Relaxed crystal structures

BaSrCeHfO6 (P-1), relaxed in r2SCAN:
{"group": "P-1", "cell": {"a": 6.009, "b": 6.022, "c": 8.492, "alpha": 90.23, "beta": 90.19, "gamma": 89.81}, "sites": [["Ba", "2i", 0.0054, 0.5195, 0.7499], ["Sr", "2i", 0.4943, 0.0284, 0.751], ["Ce", "1a", 0, 0, 0], ["Ce", "1h", 0.5, 0.5, 0.5], ["Hf", "1b", 0, 0, 0.5], ["Hf", "1e", 0.5, 0.5, 0], ["O", "2i", 0.0808, -0.0054, 0.2595], ["O", "2i", 0.2127, 0.27, 0.5304], ["O", "2i", 0.2282, 0.289, 0.9722], ["O", "2i", 0.2725, 0.7915, 0.5478], ["O", "2i", 0.2966, 0.7776, 0.9536], ["O", "2i", 0.4376, 0.5397, 0.2405]]}
